Relaxed structures from a DFT study of SiI adsorbed on Sc/Si-terminated ScSi(010) (axes c < a < b)

They can include metastable forms and reference structures, such as a clean host or a free molecule. Learned potentials proposed many of the starting structures, and made any amorphous part.

A slab (ISc32Si33), relaxed in rev-vdW-DF2 with the first 32 atoms held:
66
Lattice="10.8048 0 0 -0.896 10.7675 0 0 0 22.5" pbc="T T F"
Sc 0.619 0.673 6
Sc 6.022 0.673 6
Sc 3.096 3.365 6
Sc 8.499 3.365 6
Sc 0.171 6.057 6
Sc 5.574 6.057 6
Sc 2.648 8.749 6
Sc 8.051 8.749 6
Si 3.321 0.673 6.562
Si 8.723 0.673 6.562
Si 0.395 3.365 6.562
Si 5.798 3.365 6.562
Si 2.873 6.057 6.562
Si 8.275 6.057 6.562
Si -0.053 8.749 6.562
Si 5.35 8.749 6.562
Si 4.559 2.019 8.182
Si 9.961 2.019 8.182
Si 1.634 4.711 8.182
Si 7.036 4.711 8.182
Si 4.111 7.403 8.182
Si 9.514 7.403 8.182
Si 1.186 10.095 8.182
Si 6.588 10.095 8.182
Sc 1.858 2.019 8.744
Sc 7.26 2.019 8.744
Sc 4.335 4.711 8.744
Sc 9.738 4.711 8.744
Sc 1.41 7.403 8.744
Sc 6.812 7.403 8.744
Sc 3.887 10.095 8.744
Sc 9.289 10.095 8.744
Sc 4.56 1.991 10.939
Sc 9.955 2.025 10.938
Sc 1.614 4.71 10.942
Sc 7.038 4.709 10.926
Sc 4.107 7.406 10.938
Sc 9.542 7.404 10.939
Sc 1.189 10.092 10.931
Sc 6.587 10.115 10.942
Si 1.858 2.022 11.492
Si 7.253 2.024 11.518
Si 4.307 4.67 11.473
Si 9.732 4.718 11.518
Si 1.421 7.394 11.509
Si 6.851 7.434 11.473
Si 3.897 10.084 11.509
Si 9.286 10.094 11.492
Si 5.566 6.063 12.919
Si 2.631 8.765 13.109
Si 6.021 0.647 13.179
Si 0.615 0.677 13.153
Si 3.074 3.356 13.155
Si 8.495 3.369 13.164
Si 0.197 6.059 13.179
Si 8.057 8.772 13.155
Sc 3.311 0.666 13.583
Sc 8.723 0.678 13.586
Sc 0.39 3.364 13.587
Sc -0.047 8.759 13.583
Sc 5.77 3.389 13.651
Sc 2.953 6.077 13.712
Sc 8.248 6.082 13.651
Sc 5.337 8.667 13.712
Si 6.013 5.652 15.157
I 4.012 7.494 16.208

A slab (ISc32Si33), relaxed in rev-vdW-DF2 with the first 32 atoms held:
66
Lattice="10.8048 0 0 -0.896 10.7675 0 0 0 22.5" pbc="T T F"
Sc 0.619 0.673 6
Sc 6.022 0.673 6
Sc 3.096 3.365 6
Sc 8.499 3.365 6
Sc 0.171 6.057 6
Sc 5.574 6.057 6
Sc 2.648 8.749 6
Sc 8.051 8.749 6
Si 3.321 0.673 6.562
Si 8.723 0.673 6.562
Si 0.395 3.365 6.562
Si 5.798 3.365 6.562
Si 2.873 6.057 6.562
Si 8.275 6.057 6.562
Si -0.053 8.749 6.562
Si 5.35 8.749 6.562
Si 4.559 2.019 8.182
Si 9.961 2.019 8.182
Si 1.634 4.711 8.182
Si 7.036 4.711 8.182
Si 4.111 7.403 8.182
Si 9.514 7.403 8.182
Si 1.186 10.095 8.182
Si 6.588 10.095 8.182
Sc 1.858 2.019 8.744
Sc 7.26 2.019 8.744
Sc 4.335 4.711 8.744
Sc 9.738 4.711 8.744
Sc 1.41 7.403 8.744
Sc 6.812 7.403 8.744
Sc 3.887 10.095 8.744
Sc 9.289 10.095 8.744
Sc 4.56 1.999 10.942
Sc 9.958 2.022 10.931
Sc 1.606 4.709 10.94
Sc 7.04 4.708 10.939
Sc 4.11 7.403 10.928
Sc 9.534 7.404 10.942
Sc 1.192 10.089 10.938
Sc 6.588 10.122 10.94
Si 1.861 2.019 11.492
Si 7.25 2.029 11.508
Si 4.297 4.679 11.473
Si 9.726 4.72 11.508
Si 1.416 7.396 11.518
Si 6.84 7.443 11.473
Si 3.895 10.089 11.518
Si 9.289 10.091 11.492
Si 5.581 6.05 12.922
Si 8.515 3.35 13.109
Si 0.624 0.668 13.153
Si 6.022 0.699 13.178
Si 3.089 3.342 13.155
Si 0.146 6.054 13.178
Si 2.653 8.745 13.164
Si 8.073 8.758 13.155
Sc 3.32 0.667 13.586
Sc 8.733 0.681 13.582
Sc 0.389 3.354 13.582
Sc -0.047 8.75 13.586
Sc 5.81 3.447 13.71
Sc 2.899 6.031 13.65
Sc 8.194 6.038 13.71
Sc 5.378 8.725 13.65
Si 5.128 6.467 15.159
I 7.135 4.62 16.203

A slab (ISc32Si33), relaxed in rev-vdW-DF2 with the first 32 atoms held:
66
Lattice="10.8048 0 0 -0.896 10.7675 0 0 0 22.5" pbc="T T F"
Sc 0.619 0.673 6
Sc 6.022 0.673 6
Sc 3.096 3.365 6
Sc 8.499 3.365 6
Sc 0.171 6.057 6
Sc 5.574 6.057 6
Sc 2.648 8.749 6
Sc 8.051 8.749 6
Si 3.321 0.673 6.562
Si 8.723 0.673 6.562
Si 0.395 3.365 6.562
Si 5.798 3.365 6.562
Si 2.873 6.057 6.562
Si 8.275 6.057 6.562
Si -0.053 8.749 6.562
Si 5.35 8.749 6.562
Si 4.559 2.019 8.182
Si 9.961 2.019 8.182
Si 1.634 4.711 8.182
Si 7.036 4.711 8.182
Si 4.111 7.403 8.182
Si 9.514 7.403 8.182
Si 1.186 10.095 8.182
Si 6.588 10.095 8.182
Sc 1.858 2.019 8.744
Sc 7.26 2.019 8.744
Sc 4.335 4.711 8.744
Sc 9.738 4.711 8.744
Sc 1.41 7.403 8.744
Sc 6.812 7.403 8.744
Sc 3.887 10.095 8.744
Sc 9.289 10.095 8.744
Sc 9.955 2.062 10.932
Sc 1.618 4.722 10.945
Sc 7.036 4.68 10.941
Sc 4.086 7.391 10.925
Sc 9.534 7.402 10.924
Sc 6.578 10.107 10.912
Sc 4.563 1.998 10.957
Sc 1.216 10.097 10.951
Si 6.783 7.368 11.448
Si 9.324 10.143 11.436
Si 1.858 2.024 11.494
Si 7.266 2.009 11.546
Si 4.33 4.697 11.498
Si 1.405 7.412 11.527
Si 3.9 10.076 11.538
Si 9.722 4.734 11.554
Si 8.075 8.752 12.839
Si 0.59 0.71 13.075
Si 5.572 6.042 13.137
Si 2.683 8.714 13.124
Si 6.012 0.657 13.178
Si 3.09 3.346 13.167
Si 8.489 3.373 13.208
Si 0.167 6.099 13.193
Sc 0.392 3.375 13.604
Sc 5.785 3.36 13.609
Sc 2.882 6.045 13.598
Sc 8.722 0.548 13.693
Sc 3.257 0.613 13.743
Sc 8.263 6.203 13.706
Sc 5.494 8.737 13.697
Sc -0.123 8.835 13.837
Si 8.026 8.759 15.116
I 1.314 10.252 16.197
